Relaxed crystal structures

MgFe2 (Fd-3m), relaxed in PBE:
{"group": "Fd-3m", "origin": 2, "cell": {"a": 6.891}, "sites": [["Mg", "8a", 0.125, 0.125, 0.125], ["Fe", "16d", 0.5, 0.5, 0.5]]}

MnCo2 (Fd-3m), relaxed in PBE:
{"group": "Fd-3m", "origin": 2, "cell": {"a": 6.646}, "sites": [["Mn", "8a", 0.125, 0.125, 0.125], ["Co", "16d", 0.5, 0.5, 0.5]]}

Fe2Sn (Fd-3m), relaxed in PBE:
{"group": "Fd-3m", "origin": 2, "cell": {"a": 7.088}, "sites": [["Sn", "8a", 0.125, 0.125, 0.125], ["Fe", "16d", 0.5, 0.5, 0.5]]}

Fe2Zn (Fd-3m), relaxed in PBE:
{"group": "Fd-3m", "origin": 2, "cell": {"a": 6.717}, "sites": [["Zn", "8a", 0.125, 0.125, 0.125], ["Fe", "16d", 0.5, 0.5, 0.5]]}

MnNi2 (Fd-3m), relaxed in PBE:
{"group": "Fd-3m", "origin": 2, "cell": {"a": 6.62}, "sites": [["Mn", "8a", 0.125, 0.125, 0.125], ["Ni", "16d", 0.5, 0.5, 0.5]]}
